Relaxed structures: Be2PN3

A uniaxial stress strained Be2PN3 along [001]. Positive strain is tensile. Indices refer to the conventional cell of the ordered crystal (Cmc21). The atoms and the rest of the lattice relaxed, so that the only stress is the imposed one.

Be2PN3 (Cmc21), relaxed in rMS-RPBEl (VASP):
{"group": "Cmc2_1", "cell": {"a": 8.488, "b": 4.909, "c": 4.594}, "sites": [["Be", "8b", 0.171, 0.1612, 0.4999], ["N", "4a", 0, 0.3514, 0.6452], ["N", "8b", 0.1597, 0.1739, 0.1201], ["P", "4a", 0, 0.3243, 0.0165]]}

Be2PN3 (Cmc21), -0.75% uniaxial strain along [001], relaxed in r2SCAN (our DFT code):
{"group": "Cmc2_1", "cell": {"a": 8.435, "b": 4.877, "c": 4.53}, "sites": [["Be", "8b", 0.1715, 0.1613, 0.5004], ["N", "4a", 0, 0.3511, 0.6436], ["N", "8b", 0.1599, 0.1734, 0.1206], ["P", "4a", 0, 0.3233, 0.0161]]}

Be2PN3 (Cmc21), -0.75% uniaxial strain along [001], relaxed in PBEsol (our DFT code):
{"group": "Cmc2_1", "cell": {"a": 8.429, "b": 4.874, "c": 4.529}, "sites": [["Be", "8b", 0.1711, 0.162, 0.5008], ["N", "4a", 0, 0.3497, 0.6419], ["N", "8b", 0.1606, 0.1726, 0.1211], ["P", "4a", 0, 0.3228, 0.0159]]}

Be2PN3 (Cmc21), -0.75% uniaxial strain along [001], relaxed in r2SCAN+D3(BJ)-ATM (our DFT code):
{"group": "Cmc2_1", "cell": {"a": 8.414, "b": 4.865, "c": 4.519}, "sites": [["Be", "8b", 0.1714, 0.1614, 0.5005], ["N", "4a", 0, 0.3507, 0.6431], ["N", "8b", 0.1601, 0.1731, 0.1208], ["P", "4a", 0, 0.3231, 0.0159]]}

Be2PN3 (Cmc21), -0.75% uniaxial strain along [001], relaxed in rMS-RPBEl (VASP):
{"group": "Cmc2_1", "cell": {"a": 8.495, "b": 4.914, "c": 4.559}, "sites": [["Be", "8b", 0.1711, 0.1612, 0.5004], ["N", "4a", 0, 0.3515, 0.6442], ["N", "8b", 0.1597, 0.1739, 0.1201], ["P", "4a", 0, 0.324, 0.0166]]}

Be2PN3 (Cmc21), +0.75% uniaxial strain along [001], relaxed in r2SCAN (our DFT code):
{"group": "Cmc2_1", "cell": {"a": 8.421, "b": 4.869, "c": 4.598}, "sites": [["Be", "8b", 0.1713, 0.1614, 0.4996], ["N", "4a", 0, 0.3508, 0.6455], ["N", "8b", 0.16, 0.1733, 0.1205], ["P", "4a", 0, 0.3238, 0.0159]]}

Be2PN3 (Cmc21), +0.75% uniaxial strain along [001], relaxed in PBEsol (our DFT code):
{"group": "Cmc2_1", "cell": {"a": 8.414, "b": 4.865, "c": 4.598}, "sites": [["Be", "8b", 0.1709, 0.1621, 0.4999], ["N", "4a", 0, 0.3494, 0.644], ["N", "8b", 0.1607, 0.1726, 0.1211], ["P", "4a", 0, 0.3234, 0.0157]]}

Be2PN3 (Cmc21), +0.75% uniaxial strain along [001], relaxed in r2SCAN+D3(BJ)-ATM (our DFT code):
{"group": "Cmc2_1", "cell": {"a": 8.399, "b": 4.856, "c": 4.588}, "sites": [["Be", "8b", 0.1712, 0.1615, 0.4997], ["N", "4a", 0, 0.3505, 0.6451], ["N", "8b", 0.1602, 0.1731, 0.1207], ["P", "4a", 0, 0.3237, 0.0158]]}

Be2PN3 (Cmc21), +0.75% uniaxial strain along [001], relaxed in rMS-RPBEl (VASP):
{"group": "Cmc2_1", "cell": {"a": 8.481, "b": 4.905, "c": 4.628}, "sites": [["Be", "8b", 0.1709, 0.1613, 0.4995], ["N", "4a", 0, 0.3513, 0.6461], ["N", "8b", 0.1598, 0.1739, 0.12], ["P", "4a", 0, 0.3246, 0.0164]]}

Be2PN3 (Cmc21), +1.5% uniaxial strain along [001], relaxed in r2SCAN (our DFT code):
{"group": "Cmc2_1", "cell": {"a": 8.415, "b": 4.865, "c": 4.633}, "sites": [["Be", "8b", 0.1712, 0.1615, 0.4994], ["N", "4a", 0, 0.3507, 0.6464], ["N", "8b", 0.1601, 0.1733, 0.1203], ["P", "4a", 0, 0.3241, 0.0159]]}

Be2PN3 (Cmc21), +1.5% uniaxial strain along [001], relaxed in PBEsol (our DFT code):
{"group": "Cmc2_1", "cell": {"a": 8.407, "b": 4.86, "c": 4.632}, "sites": [["Be", "8b", 0.1708, 0.1621, 0.4995], ["N", "4a", 0, 0.3493, 0.6449], ["N", "8b", 0.1608, 0.1725, 0.121], ["P", "4a", 0, 0.3236, 0.0156]]}

Be2PN3 (Cmc21), +1.5% uniaxial strain along [001], relaxed in r2SCAN+D3(BJ)-ATM (our DFT code):
{"group": "Cmc2_1", "cell": {"a": 8.393, "b": 4.852, "c": 4.622}, "sites": [["Be", "8b", 0.1711, 0.1616, 0.4994], ["N", "4a", 0, 0.3504, 0.646], ["N", "8b", 0.1603, 0.1731, 0.1206], ["P", "4a", 0, 0.324, 0.0157]]}

Be2PN3 (Cmc21), +1.5% uniaxial strain along [001], relaxed in rMS-RPBEl (VASP):
{"group": "Cmc2_1", "cell": {"a": 8.475, "b": 4.901, "c": 4.663}, "sites": [["Be", "8b", 0.1708, 0.1613, 0.4992], ["N", "4a", 0, 0.3512, 0.647], ["N", "8b", 0.1598, 0.1738, 0.1199], ["P", "4a", 0, 0.3248, 0.0163]]}

Be2PN3 (Cmc21), +1.5% uniaxial strain along [001], other dimensions held, relaxed in r2SCAN (our DFT code):
{"group": "Cmc2_1", "cell": {"a": 8.428, "b": 4.873, "c": 4.633}, "sites": [["Be", "8b", 0.1712, 0.1614, 0.4994], ["N", "4a", 0, 0.3509, 0.6464], ["N", "8b", 0.16, 0.1734, 0.1202], ["P", "4a", 0, 0.3242, 0.016]]}

Be2PN3 (Cmc21), +1.5% uniaxial strain along [001], other dimensions held, relaxed in PBEsol (our DFT code):
{"group": "Cmc2_1", "cell": {"a": 8.421, "b": 4.869, "c": 4.632}, "sites": [["Be", "8b", 0.1708, 0.162, 0.4995], ["N", "4a", 0, 0.3496, 0.645], ["N", "8b", 0.1607, 0.1727, 0.1209], ["P", "4a", 0, 0.3237, 0.0157]]}

Be2PN3 (Cmc21), +1.5% uniaxial strain along [001], other dimensions held, relaxed in r2SCAN+D3(BJ)-ATM (our DFT code):
{"group": "Cmc2_1", "cell": {"a": 8.406, "b": 4.86, "c": 4.622}, "sites": [["Be", "8b", 0.1712, 0.1615, 0.4994], ["N", "4a", 0, 0.3506, 0.646], ["N", "8b", 0.1602, 0.1732, 0.1205], ["P", "4a", 0, 0.324, 0.0158]]}

Be2PN3 (Cmc21), +1.5% uniaxial strain along [001], other dimensions held, relaxed in rMS-RPBEl (VASP):
{"group": "Cmc2_1", "cell": {"a": 8.488, "b": 4.909, "c": 4.663}, "sites": [["Be", "8b", 0.1709, 0.1612, 0.4992], ["N", "4a", 0, 0.3514, 0.6471], ["N", "8b", 0.1597, 0.174, 0.1198], ["P", "4a", 0, 0.3249, 0.0165]]}
